Relaxed structures from a DFT study of these cases:
- atomic C on the Si-terminated tetragonal WSi2(112) surface; 1.2 C atoms/nm²
- subsurface interstitial C under the Si-terminated tetragonal WSi2(112) surface; 1.2 C atoms/nm²
- inward diffusion of C at the Si-terminated tetragonal WSi2(112) surface; 1.2 C atoms/nm²
- outward diffusion of C at the Si-terminated tetragonal WSi2(112) surface; 1.2 C atoms/nm²
- the transition state for diffusion of C into the Si-terminated tetragonal WSi2(112) surface; 1.2 C atoms/nm²

They can include metastable forms, forms that only their symmetry keeps from distorting, and reference structures, such as a clean host or a free molecule. Many lattices were held, and may come from another functional. Learned potentials proposed many of the starting structures, and made any amorphous part.

A slab (1 C, 48 Si and 20 W atoms), relaxed in rev-vdW-DF2 with the first 20 atoms held:
69
Lattice="9.1245 0 0 -4.5622 9.0855 0 0 0 24" pbc="T T F"
Si 2.281 3.577 5.5
Si 6.843 3.577 5.5
Si -2.281 8.12 5.5
Si 2.281 8.12 5.5
Si 0 2.423 6.17
Si 4.562 2.423 6.17
Si 0 6.966 6.17
Si 4.562 6.966 6.17
W 2.281 1.302 6.821
W 6.843 1.302 6.821
W -2.281 5.844 6.821
W 2.281 5.844 6.821
Si 0 0.18 7.473
Si 4.562 0.18 7.473
Si 0 4.723 7.473
Si 4.562 4.723 7.473
Si 2.281 3.569 8.143
Si 6.843 3.569 8.143
Si -2.281 8.111 8.143
Si 2.281 8.111 8.143
W -0.003 2.439 8.825
W 4.564 2.442 8.82
W -0.001 6.983 8.82
W 4.562 6.984 8.808
Si 2.281 1.299 9.419
Si 6.842 1.306 9.419
Si -2.284 5.847 9.426
Si 2.285 5.843 9.401
Si 0.003 0.156 10.107
Si 4.564 0.159 10.111
Si -0.002 4.694 10.101
Si 4.568 4.704 10.119
W 2.301 3.566 10.769
W 6.834 3.575 10.785
W -2.288 8.107 10.779
W 2.28 8.113 10.762
Si 4.569 2.451 11.447
Si -0.01 6.989 11.448
Si 0.009 2.433 11.46
Si 4.557 6.993 11.451
Si 2.228 5.822 12.029
Si 2.284 1.29 12.11
Si 6.865 1.291 12.097
Si -2.271 5.85 12.135
W 0.013 0.125 12.739
W 4.571 0.163 12.74
W 0.013 4.695 12.726
W 4.564 4.8 12.8
Si 2.304 3.558 13.37
Si 6.862 3.563 13.381
Si -2.258 8.088 13.397
Si 2.33 8.089 13.354
C 4.118 6.976 13.542
Si 4.597 2.433 14.177
Si 0.034 2.491 14.201
Si 0.056 7.011 14.213
W 2.393 5.845 14.617
W 2.32 1.269 14.687
W 6.892 1.253 14.658
W -2.184 5.793 14.727
Si 4.623 0.231 15.339
Si 4.735 7.001 15.276
Si 0.048 0.309 15.414
Si 4.603 4.592 15.428
Si 0.062 4.721 15.353
Si 2.219 3.499 15.926
Si 6.831 3.452 15.95
Si -1.99 8.021 15.98
Si 2.113 8.034 15.973
